Relaxed crystal structures

Fe2Ni (Cmcm), relaxed in r2SCAN:
{"group": "Cmcm", "cell": {"a": 3.228, "b": 11.515, "c": 3.736}, "sites": [["Fe", "4c", 0, 0.0829, 0.25], ["Fe", "4c", 0, 0.7511, 0.25], ["Ni", "4c", 0, 0.4214, 0.25]]}
